Relaxed surfaces of MnPd2 (P4/mmm)

Miller indices refer to the conventional cell with roughly a = 2.8 Å, c = 11.2 Å. A slab's termination, or an adsorbate's site, needn't be the most stable one. Unless it was free, the lattice is the bulk crystal's, which may come from another functional.

A (103) slab (20 Mn and 40 Pd atoms), relaxed in r2SCAN with the first 12 atoms held:
60
Lattice="5.6338 0 0 0 13.9955 0 0 0 23.4102" pbc="T T F"
Pd 1.408 10.909 11.631
Pd 4.225 10.909 11.631
Mn 0 4.019 11.713
Mn 2.817 4.019 11.713
Pd 1.408 6.341 11.705
Pd 4.225 6.341 11.705
Mn 0 8.663 11.697
Mn 2.817 8.663 11.697
Pd 0 13.339 11.705
Pd 2.817 13.339 11.705
Pd 1.408 1.774 11.779
Pd 4.225 1.774 11.779
Pd 1.408 0.354 7.212
Pd 4.225 0.354 7.212
Mn 0 7.464 7.196
Mn 2.817 7.464 7.196
Pd 1.408 9.815 7.244
Pd 4.225 9.815 7.244
Mn 0 12.159 7.156
Mn 2.817 12.159 7.156
Pd 0 2.774 7.287
Pd 2.817 2.774 7.287
Pd 1.408 5.219 7.281
Pd 4.225 5.219 7.281
Pd 1.408 8.027 9.438
Pd 4.225 8.027 9.438
Mn 0 10.359 9.432
Mn 2.817 10.359 9.432
Pd 1.408 12.593 9.377
Pd 4.225 12.593 9.377
Pd 0 1.037 9.492
Pd 2.817 1.037 9.492
Mn 0 5.707 9.45
Mn 2.817 5.707 9.45
Pd 1.408 3.473 9.562
Pd 4.225 3.473 9.562
Pd 1.408 9.209 13.848
Pd 4.225 9.209 13.848
Pd 0 11.645 13.918
Pd 2.817 11.645 13.918
Pd 1.408 0.089 14.033
Pd 4.225 0.089 14.033
Mn 0 2.323 13.978
Mn 2.817 2.323 13.978
Pd 1.408 4.656 13.972
Pd 4.225 4.656 13.972
Mn 0 6.976 13.96
Mn 2.817 6.976 13.96
Pd 1.408 7.464 16.129
Pd 4.225 7.464 16.129
Pd 0 9.908 16.124
Pd 2.817 9.908 16.124
Pd 1.408 2.868 16.166
Pd 4.225 2.868 16.166
Mn 0 5.218 16.214
Mn 2.817 5.218 16.214
Pd 1.408 12.329 16.198
Pd 4.225 12.329 16.198
Mn 0 0.524 16.254
Mn 2.817 0.524 16.254

A (001) slab (4 Mn and 8 Pd atoms), relaxed in r2SCAN with the first 4 atoms held:
12
Lattice="3.9837 0 0 0 3.9837 0 0 0 23.4538" pbc="T T F"
Mn 0 0 10.872
Mn 1.992 1.992 10.872
Pd 1.992 0 12.718
Pd 0 1.992 12.718
Pd 0 0 7.189
Pd 1.992 1.992 7.189
Pd 1.992 0 9.14
Pd 0 1.992 9.14
Mn 0 0 14.582
Mn 1.992 1.992 14.582
Pd 1.992 0 16.293
Pd 0 1.992 16.293

A (110) slab (24 Mn and 48 Pd atoms), relaxed in r2SCAN:
72
Lattice="3.9837 0 0 0 22.3122 0 0 0 24.2393" pbc="T T F"
Pd 1.992 0 7.144
Mn 0 1.883 7.071
Mn 0 9.273 7.071
Pd 1.992 11.156 7.144
Mn 0 13.039 7.071
Mn 0 20.429 7.071
Pd 1.992 3.603 7.214
Pd 0 5.578 7.248
Pd 1.992 7.553 7.214
Pd 1.992 14.759 7.214
Pd 0 16.734 7.248
Pd 1.992 18.71 7.214
Pd 0 0 9.076
Mn 1.992 1.837 9.101
Pd 0 3.58 9.143
Pd 0 7.576 9.143
Mn 1.992 9.319 9.101
Pd 0 11.156 9.076
Mn 1.992 12.993 9.101
Pd 0 14.736 9.143
Pd 0 18.732 9.143
Mn 1.992 20.475 9.101
Pd 1.992 5.578 9.18
Pd 1.992 16.734 9.18
Pd 1.992 0 11.106
Mn 0 1.823 11.113
Pd 1.992 3.569 11.131
Pd 0 5.578 11.143
Pd 1.992 7.587 11.131
Mn 0 9.333 11.113
Pd 1.992 11.156 11.106
Mn 0 12.979 11.113
Pd 1.992 14.725 11.131
Pd 0 16.734 11.143
Pd 1.992 18.743 11.131
Mn 0 20.489 11.113
Pd 0 0 13.133
Mn 1.992 1.823 13.127
Pd 0 3.569 13.109
Pd 1.992 5.578 13.096
Pd 0 7.587 13.109
Mn 1.992 9.333 13.127
Pd 0 11.156 13.133
Mn 1.992 12.979 13.127
Pd 0 14.725 13.109
Pd 1.992 16.734 13.096
Pd 0 18.743 13.109
Mn 1.992 20.489 13.127
Mn 0 1.837 15.138
Pd 1.992 3.58 15.096
Pd 0 5.578 15.06
Pd 1.992 7.576 15.096
Mn 0 9.319 15.138
Mn 0 12.993 15.138
Pd 1.992 14.736 15.096
Pd 0 16.734 15.06
Pd 1.992 18.732 15.096
Mn 0 20.475 15.138
Pd 1.992 0 15.164
Pd 1.992 11.156 15.164
Pd 0 3.603 17.025
Pd 1.992 5.578 16.991
Pd 0 7.553 17.025
Pd 0 14.759 17.025
Pd 1.992 16.734 16.991
Pd 0 18.71 17.025
Pd 0 0 17.095
Pd 0 11.156 17.095
Mn 1.992 1.883 17.168
Mn 1.992 9.273 17.168
Mn 1.992 13.039 17.168
Mn 1.992 20.429 17.168

A (102) slab (20 Mn and 40 Pd atoms), relaxed in r2SCAN with the first 24 atoms held:
60
Lattice="5.6338 0 0 2.8169 12.4979 0 0 0 26.4888" pbc="T T F"
Pd 4.225 9.323 10.912
Pd 7.042 9.323 10.912
Mn 2.817 7.041 11.337
Mn 5.634 7.041 11.337
Pd 1.408 4.844 11.805
Pd 4.225 4.844 11.805
Pd 2.817 2.44 12.169
Pd 5.634 2.44 12.169
Pd 1.408 0.035 12.533
Pd 4.225 0.035 12.533
Mn 2.817 10.336 13.001
Mn 5.634 10.336 13.001
Pd 4.225 8.054 13.426
Pd 7.042 8.054 13.426
Mn 2.817 5.771 13.851
Mn 5.634 5.771 13.851
Pd 1.408 3.574 14.32
Pd 4.225 3.574 14.32
Pd 2.817 1.17 14.683
Pd 5.634 1.17 14.683
Pd 4.225 11.263 15.047
Pd 7.042 11.263 15.047
Mn 2.817 9.066 15.516
Mn 5.634 9.066 15.516
Pd 2.817 4.896 7.322
Pd 5.634 4.896 7.322
Pd 1.408 2.549 7.583
Pd 4.225 2.549 7.583
Mn 2.817 0.411 7.912
Mn 5.634 0.411 7.912
Pd 4.225 10.649 8.424
Pd 7.042 10.649 8.424
Mn 2.817 8.353 8.782
Mn 5.634 8.353 8.782
Pd 1.408 6.211 9.26
Pd 4.225 6.211 9.26
Pd 2.817 3.714 9.715
Pd 5.634 3.714 9.715
Pd 1.408 1.275 10.019
Pd 4.225 1.275 10.019
Mn 2.817 11.599 10.476
Mn 5.634 11.599 10.476
Pd 4.225 6.791 15.955
Pd 7.042 6.791 15.955
Mn 2.817 4.49 16.378
Mn 5.634 4.49 16.378
Pd 1.408 2.28 16.804
Pd 4.225 2.28 16.804
Pd 2.817 12.312 17.199
Pd 5.634 12.312 17.199
Pd 4.225 9.923 17.584
Pd 7.042 9.923 17.584
Mn 2.817 7.747 18.06
Mn 5.634 7.747 18.06
Pd 1.408 5.442 18.43
Pd 4.225 5.442 18.43
Mn 2.817 3.167 18.906
Mn 5.634 3.167 18.906
Pd 1.408 1.036 19.218
Pd 4.225 1.036 19.218
